Relaxed structures: Fm-3m Al(100) on P63/mcm Y5Ge3(0001)

15 cells of Al(100) on 2 of Y5Ge3(0001), with [011] along [11-20]; the film is strained by +4.4% and +0.4% in the plane and −2.3% along its normal. The learned potential PET-MAD placed the film on the substrate, for up to three pairs of terminations. DFT then relaxed up to 6 Å on each side of the interface, with the rest of the substrate held and the rest of the film rigid, and the same atoms of each slab alone.

The interface (Al90Ge24Y40), relaxed in r2SCAN+rVV10:
154
Lattice="8.4734 0 0 0 14.6764 0 0 0 35.84" pbc="T T F"
Y 6.174 -0.001 6.7
Y 1.147 1.993 6.697
Y 5.385 5.347 6.695
Y 1.937 7.337 6.7
Y 5.384 9.331 6.697
Y 1.149 12.686 6.695
Ge 3.178 0 6.822
Ge 6.881 2.754 6.826
Ge 2.644 4.581 6.825
Ge 7.415 7.338 6.822
Ge 2.644 10.092 6.826
Ge 6.881 11.919 6.825
Y 4.235 2.445 8.083
Y 8.471 4.892 8.082
Y 8.472 9.784 8.083
Y 4.234 12.23 8.082
Y 2.085 0 9.785
Ge 5.152 0 9.769
Y 7.433 1.806 9.787
Ge 1.665 2.878 9.766
Ge 5.9 4.461 9.768
Y 3.194 5.534 9.785
Ge 0.915 7.338 9.769
Y 6.321 7.338 9.785
Y 3.197 9.144 9.787
Ge 5.902 10.216 9.766
Ge 1.663 11.799 9.768
Y 7.431 12.872 9.785
Y 4.237 2.446 11.376
Y 0 4.892 11.376
Y 0 9.784 11.376
Y 4.237 12.23 11.376
Ge 3.356 0.005 12.979
Y 6.428 0.004 12.994
Y 1.042 1.79 12.994
Ge 6.809 2.899 12.984
Ge 2.554 4.453 12.995
Y 5.264 5.549 12.971
Y 2.171 7.34 12.971
Ge 7.577 7.337 12.98
Y 5.266 9.127 12.97
Ge 2.567 10.231 12.972
Ge 6.814 11.782 12.983
Y 1.044 12.895 12.984
Y 4.267 2.474 14.62
Y 8.419 4.893 14.65
Y 0.011 9.786 14.596
Y 4.256 12.212 14.586
Ge 5.105 0.006 15.976
Ge 1.749 11.698 16.027
Ge 1.711 2.962 16.054
Ge 5.899 4.442 16.075
Y 3.121 5.549 16.094
Ge 0.774 7.348 16.083
Y 6.285 7.357 16.146
Ge 5.956 10.286 16.052
Y 2.132 0.028 16.212
Y 7.476 1.807 16.221
Y 3.203 9.065 16.226
Y 7.487 12.88 16.208
Y 8.442 9.756 18.028
Y 4.344 12.169 17.985
Y 4.427 2.755 18.137
Y 7.988 4.887 18.307
Al 5.921 0.009 18.396
Al 1.384 12.431 18.435
Al 4.399 6.851 18.541
Al 1.672 7.323 18.542
Al 5.416 9.416 18.502
Al 1.392 2.302 18.552
Al 0.137 14.66 18.676
Al 2.519 4.892 19.009
Al 3.039 0.093 19.117
Al 7.193 2.131 19.214
Al 6.98 7.469 19.22
Al 2.809 9.824 19.202
Al 7.179 12.332 19.208
Al 0.71 11.045 20.688
Al 5.128 13.461 20.693
Al 4.81 10.869 20.766
Al 2.686 12.644 20.805
Al 4.788 1.298 20.863
Al 2.929 3.133 20.909
Al 5.95 3.663 20.873
Al 4.327 8.29 20.944
Al 0.249 3.32 21.011
Al 4.207 5.667 21.079
Al 1.416 8.57 21.069
Al 1.436 5.845 21.219
Al 7.086 9.177 21.218
Al 7.365 0.275 21.257
Al 1.615 0.546 21.302
Al 7.201 6.019 21.343
Al 7.102 12.07 21.779
Al 2.927 10.518 22.896
Al 3.083 1.728 23.241
Al 5.895 1.898 23.197
Al 2.932 7.544 23.162
Al 0.095 7.574 23.214
Al 5.766 7.581 23.198
Al 0.182 1.796 23.268
Al 2.933 4.633 23.268
Al 0.123 4.659 23.336
Al 5.759 4.721 23.288
Al 0.164 10.458 23.288
Al 5.693 10.45 23.294
Al 0.226 13.57 23.258
Al 3.018 13.556 23.251
Al 5.777 13.636 23.341
Al 1.551 0.277 25.191
Al 4.375 0.277 25.191
Al 7.199 0.277 25.191
Al 1.551 3.213 25.191
Al 4.375 3.213 25.191
Al 7.199 3.213 25.191
Al 1.551 6.148 25.191
Al 4.375 6.148 25.191
Al 7.199 6.148 25.191
Al 1.551 9.083 25.191
Al 4.375 9.083 25.191
Al 7.199 9.083 25.191
Al 1.551 12.018 25.191
Al 4.375 12.018 25.191
Al 7.199 12.018 25.191
Al 0.135 1.744 27.164
Al 2.96 1.744 27.164
Al 5.784 1.744 27.164
Al 0.135 4.679 27.164
Al 2.96 4.679 27.164
Al 5.784 4.679 27.164
Al 0.135 7.615 27.164
Al 2.96 7.615 27.164
Al 5.784 7.615 27.164
Al 0.135 10.55 27.164
Al 2.96 10.55 27.164
Al 5.784 10.55 27.164
Al 0.135 13.485 27.164
Al 2.96 13.485 27.164
Al 5.784 13.485 27.164
Al 1.546 0.273 29.156
Al 4.371 0.273 29.156
Al 7.195 0.273 29.156
Al 1.546 3.208 29.156
Al 4.371 3.208 29.156
Al 7.195 3.208 29.156
Al 1.546 6.144 29.156
Al 4.371 6.144 29.156
Al 7.195 6.144 29.156
Al 1.546 9.079 29.156
Al 4.371 9.079 29.156
Al 7.195 9.079 29.156
Al 1.546 12.014 29.156
Al 4.371 12.014 29.156
Al 7.195 12.014 29.156

The strained slab of Fm-3m Al(100) alone (Al90), relaxed in r2SCAN+rVV10:
90
Lattice="8.4734 0 0 0 14.6764 0 0 0 23.04" pbc="T T F"
Al 0.165 1.774 6.582
Al 2.989 1.774 6.582
Al 5.814 1.774 6.582
Al 0.165 4.709 6.582
Al 2.989 4.709 6.582
Al 5.814 4.709 6.582
Al 0.165 7.645 6.582
Al 2.989 7.645 6.582
Al 5.814 7.645 6.582
Al 0.165 10.58 6.582
Al 2.989 10.58 6.582
Al 5.814 10.58 6.582
Al 0.165 13.515 6.582
Al 2.989 13.515 6.582
Al 5.814 13.515 6.582
Al 1.577 0.307 8.566
Al 4.402 0.307 8.566
Al 7.226 0.307 8.566
Al 1.577 3.242 8.566
Al 4.402 3.242 8.566
Al 7.226 3.242 8.566
Al 1.577 6.177 8.566
Al 4.402 6.177 8.566
Al 7.226 6.177 8.566
Al 1.577 9.113 8.566
Al 4.402 9.113 8.566
Al 7.226 9.113 8.566
Al 1.577 12.048 8.566
Al 4.402 12.048 8.566
Al 7.226 12.048 8.566
Al 0.166 1.775 10.499
Al 2.99 1.775 10.499
Al 5.815 1.775 10.499
Al 0.166 4.71 10.499
Al 2.99 4.71 10.499
Al 5.815 4.71 10.499
Al 0.166 7.645 10.499
Al 2.99 7.645 10.499
Al 5.815 7.645 10.499
Al 0.166 10.581 10.499
Al 2.99 10.581 10.499
Al 5.815 10.581 10.499
Al 0.166 13.516 10.499
Al 2.99 13.516 10.499
Al 5.815 13.516 10.499
Al 1.579 0.308 12.511
Al 4.403 0.308 12.511
Al 7.228 0.308 12.511
Al 1.579 3.243 12.511
Al 4.403 3.243 12.511
Al 7.228 3.243 12.511
Al 1.579 6.179 12.511
Al 4.403 6.179 12.511
Al 7.228 6.179 12.511
Al 1.579 9.114 12.511
Al 4.403 9.114 12.511
Al 7.228 9.114 12.511
Al 1.579 12.049 12.511
Al 4.403 12.049 12.511
Al 7.228 12.049 12.511
Al 0.163 1.775 14.484
Al 2.988 1.775 14.484
Al 5.812 1.775 14.484
Al 0.163 4.71 14.484
Al 2.988 4.71 14.484
Al 5.812 4.71 14.484
Al 0.163 7.645 14.484
Al 2.988 7.645 14.484
Al 5.812 7.645 14.484
Al 0.163 10.581 14.484
Al 2.988 10.581 14.484
Al 5.812 10.581 14.484
Al 0.163 13.516 14.484
Al 2.988 13.516 14.484
Al 5.812 13.516 14.484
Al 1.574 0.304 16.476
Al 4.399 0.304 16.476
Al 7.223 0.304 16.476
Al 1.574 3.239 16.476
Al 4.399 3.239 16.476
Al 7.223 3.239 16.476
Al 1.574 6.174 16.476
Al 4.399 6.174 16.476
Al 7.223 6.174 16.476
Al 1.574 9.11 16.476
Al 4.399 9.11 16.476
Al 7.223 9.11 16.476
Al 1.574 12.045 16.476
Al 4.399 12.045 16.476
Al 7.223 12.045 16.476

The interface (Al90Ge24Y40), relaxed in r2SCAN+rVV10:
154
Lattice="8.4734 0 0 0 14.6764 0 0 0 38.4" pbc="T T F"
Y 4.237 2.449 7.355
Y 0 9.787 7.355
Ge 3.337 0.127 8.818
Ge 6.695 2.821 8.822
Ge 2.681 4.383 8.822
Ge 7.573 7.465 8.818
Ge 2.458 10.159 8.822
Ge 6.918 11.721 8.822
Y 0.992 1.869 8.972
Y 5.361 5.542 8.971
Y 2.125 7.264 8.966
Y 5.228 9.207 8.972
Y 1.125 12.88 8.971
Y 6.361 14.602 8.966
Y -0.001 4.893 10.207
Y 4.236 12.232 10.207
Y 4.236 2.442 10.486
Y 8.472 9.78 10.486
Y 7.445 1.789 12.039
Ge 1.64 2.892 11.977
Ge 5.926 4.474 11.975
Y 3.2 5.551 12.038
Ge 0.914 7.309 11.978
Y 6.301 7.334 12.039
Y 3.208 9.128 12.039
Ge 5.876 10.23 11.977
Ge 1.689 11.812 11.975
Y 7.436 12.889 12.038
Ge 5.151 14.647 11.978
Y 2.064 14.672 12.039
Y 4.237 2.446 13.588
Y 0 4.892 13.588
Y 0 9.784 13.588
Y 4.237 12.23 13.588
Ge 3.343 0.009 15.152
Y 1.035 1.801 15.185
Ge 6.799 2.874 15.19
Ge 2.579 4.453 15.163
Y 5.274 5.543 15.185
Y 2.159 7.357 15.238
Ge 7.566 7.366 15.185
Y 5.24 9.144 15.241
Ge 2.536 10.237 15.188
Ge 6.81 11.771 15.191
Y 1.037 12.891 15.257
Y 6.418 14.662 15.253
Y 0.041 4.91 16.742
Y 4.225 12.242 16.8
Y 4.189 2.425 16.857
Y 8.451 9.79 16.94
Ge 5.965 4.444 18.045
Ge 1.634 2.965 18.201
Ge 0.813 7.3 18.212
Ge 5.797 10.283 18.18
Ge 1.745 11.84 18.151
Ge 5.1 14.596 18.166
Y 7.396 1.805 18.388
Y 3.17 5.578 18.39
Y 6.262 7.34 18.365
Y 2.075 0.043 18.504
Y 7.43 12.794 18.501
Y 3.089 9.206 18.618
Al 3.96 2.43 20.022
Y 8.371 4.866 20.024
Y 4.362 12.261 20.331
Al 5.311 4.872 20.495
Al 0.136 9.739 20.464
Al 5.812 9.542 20.648
Al 5.67 0.314 20.676
Al 1.317 12.344 20.654
Al 8.387 -0.001 20.848
Al 1.27 2.257 20.752
Al 1.578 7.298 20.799
Al 4.257 7.293 20.948
Al 2.624 4.598 21.174
Al 7.161 7.239 21.24
Al 6.879 2.646 21.258
Al 7.198 12.106 21.501
Al 2.824 0.02 21.562
Al 2.711 9.909 21.642
Al 2.88 12.321 22.983
Al 0.392 4.877 23.087
Al 6.099 4.907 23.069
Al 5.282 10.79 23.064
Al 5.398 13.642 23.078
Al 0.148 1.823 23.245
Al 2.983 2.161 23.159
Al 0.419 10.756 23.155
Al 3.003 7.791 23.333
Al 0.245 7.938 23.25
Al 5.78 7.916 23.313
Al 0.324 13.635 23.254
Al 5.762 1.788 23.367
Al 3.233 4.946 23.546
Al 7.164 12.203 24.998
Al 7.292 6.367 25.148
Al 7.274 9.37 25.138
Al 4.361 0.433 25.192
Al 7.251 0.408 25.196
Al 1.625 0.482 25.171
Al 1.591 3.423 25.182
Al 4.491 3.362 25.228
Al 7.281 3.428 25.156
Al 1.575 6.345 25.204
Al 1.628 9.315 25.21
Al 4.393 9.329 25.203
Al 4.515 6.41 25.266
Al 1.558 12.204 25.272
Al 4.38 12.225 25.258
Al 0.19 1.948 27.149
Al 3.015 1.948 27.149
Al 5.839 1.948 27.149
Al 0.19 4.883 27.149
Al 3.015 4.883 27.149
Al 5.839 4.883 27.149
Al 0.19 7.819 27.149
Al 3.015 7.819 27.149
Al 5.839 7.819 27.149
Al 0.19 10.754 27.149
Al 3.015 10.754 27.149
Al 5.839 10.754 27.149
Al 0.19 13.689 27.149
Al 3.015 13.689 27.149
Al 5.839 13.689 27.149
Al 1.6 0.48 29.122
Al 4.424 0.48 29.122
Al 7.249 0.48 29.122
Al 1.6 3.415 29.122
Al 4.424 3.415 29.122
Al 7.249 3.415 29.122
Al 1.6 6.35 29.122
Al 4.424 6.35 29.122
Al 7.249 6.35 29.122
Al 1.6 9.286 29.122
Al 4.424 9.286 29.122
Al 7.249 9.286 29.122
Al 1.6 12.221 29.122
Al 4.424 12.221 29.122
Al 7.249 12.221 29.122
Al 0.186 1.944 31.114
Al 3.01 1.944 31.114
Al 5.835 1.944 31.114
Al 0.186 4.879 31.114
Al 3.01 4.879 31.114
Al 5.835 4.879 31.114
Al 0.186 7.814 31.114
Al 3.01 7.814 31.114
Al 5.835 7.814 31.114
Al 0.186 10.75 31.114
Al 3.01 10.75 31.114
Al 5.835 10.75 31.114
Al 0.186 13.685 31.114
Al 3.01 13.685 31.114
Al 5.835 13.685 31.114

The interface (Al90Ge24Y40), relaxed in r2SCAN+rVV10:
154
Lattice="8.4734 0 0 0 14.6764 0 0 0 38.4" pbc="T T F"
Y 4.236 2.448 7.564
Y 8.469 4.887 7.563
Y -0.001 9.786 7.564
Y 4.232 12.225 7.563
Ge 6.75 2.98 8.936
Ge 2.515 4.354 8.931
Ge 7.682 7.335 8.925
Ge 2.513 10.318 8.936
Ge 6.751 11.692 8.931
Ge 3.446 14.673 8.925
Y 6.417 0 9.265
Y 1.03 1.784 9.269
Y 5.266 5.556 9.273
Y 2.18 7.338 9.265
Y 5.266 9.122 9.269
Y 1.029 12.894 9.273
Y 4.238 2.44 10.73
Y 0.002 4.893 10.729
Y 0.001 9.778 10.73
Y 4.238 12.231 10.729
Ge 5.138 0 12.334
Ge 1.672 2.89 12.331
Ge 5.907 4.448 12.334
Ge 0.901 7.338 12.334
Ge 5.908 10.228 12.331
Ge 1.671 11.786 12.334
Y 2.053 0 12.458
Y 7.447 1.778 12.456
Y 3.208 5.559 12.457
Y 6.29 7.338 12.458
Y 3.211 9.116 12.456
Y 7.445 12.897 12.457
Y 4.237 2.446 13.978
Y 0 4.892 13.978
Y 0 9.784 13.978
Y 4.237 12.23 13.978
Ge 6.817 2.876 15.546
Y 5.284 5.522 15.55
Y 5.282 9.14 15.537
Y 1.069 1.8 15.566
Ge 2.57 4.441 15.581
Y 2.15 7.332 15.56
Ge 7.58 7.335 15.586
Ge 2.571 10.225 15.588
Ge 6.817 11.787 15.562
Y 1.065 12.866 15.568
Ge 3.364 14.667 15.559
Y 6.397 14.671 15.564
Y 4.282 2.45 17.296
Y 8.454 4.829 17.315
Y 8.445 9.841 17.32
Y 4.303 12.203 17.311
Ge 0.821 7.33 18.417
Y 7.493 1.852 18.53
Y 6.304 7.344 18.508
Y 2.282 14.633 18.549
Ge 5.237 0.012 18.588
Ge 1.736 2.83 18.576
Ge 5.868 4.441 18.647
Y 3.132 5.549 18.585
Y 3.146 9.051 18.57
Ge 1.739 11.767 18.611
Y 7.503 12.887 18.605
Ge 5.872 10.241 18.687
Al 4.377 13.092 20.824
Al 4.274 1.291 20.858
Al 1.537 4.228 20.907
Al 7.208 4.24 20.939
Al 1.6 7.175 20.907
Al 1.337 1.334 20.973
Al 4.404 4.153 20.963
Al 4.405 7.189 20.988
Al 7.231 10.043 20.951
Al 1.566 10.152 20.957
Al 4.429 10.155 21.04
Al 1.371 13.056 20.999
Al 7.103 1.072 21.272
Al 7.244 7.148 21.261
Al 7.124 12.968 21.458
Al 2.898 2.735 22.898
Al 5.73 2.748 22.919
Al 0.178 5.624 22.94
Al 2.96 5.684 22.907
Al 2.958 8.591 22.941
Al 2.935 11.584 22.914
Al 2.889 14.482 22.891
Al 0.083 2.745 22.963
Al 5.749 5.639 22.959
Al 0.189 8.619 22.959
Al 5.759 8.612 22.995
Al 5.723 11.448 23.035
Al 0.145 11.467 23.029
Al 5.602 14.478 23.036
Al 0.152 14.48 23.109
Al 1.526 1.291 24.911
Al 4.303 1.278 24.883
Al 7.146 1.259 24.895
Al 1.527 4.185 24.886
Al 4.337 4.187 24.866
Al 7.161 4.209 24.881
Al 1.539 7.121 24.89
Al 4.347 7.116 24.896
Al 7.198 7.121 24.863
Al 4.33 10.046 24.91
Al 7.179 10.032 24.912
Al 1.545 10.057 24.909
Al 1.53 12.971 24.92
Al 4.306 12.994 24.897
Al 7.154 12.995 24.891
Al 0.102 2.719 26.895
Al 2.927 2.719 26.895
Al 5.751 2.719 26.895
Al 0.102 5.654 26.895
Al 2.927 5.654 26.895
Al 5.751 5.654 26.895
Al 0.102 8.589 26.895
Al 2.927 8.589 26.895
Al 5.751 8.589 26.895
Al 0.102 11.525 26.895
Al 2.927 11.525 26.895
Al 5.751 11.525 26.895
Al 0.102 14.46 26.895
Al 2.927 14.46 26.895
Al 5.751 14.46 26.895
Al 1.512 1.25 28.868
Al 4.336 1.25 28.868
Al 7.161 1.25 28.868
Al 1.512 4.186 28.868
Al 4.336 4.186 28.868
Al 7.161 4.186 28.868
Al 1.512 7.121 28.868
Al 4.336 7.121 28.868
Al 7.161 7.121 28.868
Al 1.512 10.056 28.868
Al 4.336 10.056 28.868
Al 7.161 10.056 28.868
Al 1.512 12.991 28.868
Al 4.336 12.991 28.868
Al 7.161 12.991 28.868
Al 0.098 2.714 30.86
Al 2.923 2.714 30.86
Al 5.747 2.714 30.86
Al 0.098 5.65 30.86
Al 2.923 5.65 30.86
Al 5.747 5.65 30.86
Al 0.098 8.585 30.86
Al 2.923 8.585 30.86
Al 5.747 8.585 30.86
Al 0.098 11.52 30.86
Al 2.923 11.52 30.86
Al 5.747 11.52 30.86
Al 0.098 14.456 30.86
Al 2.923 14.456 30.86
Al 5.747 14.456 30.86
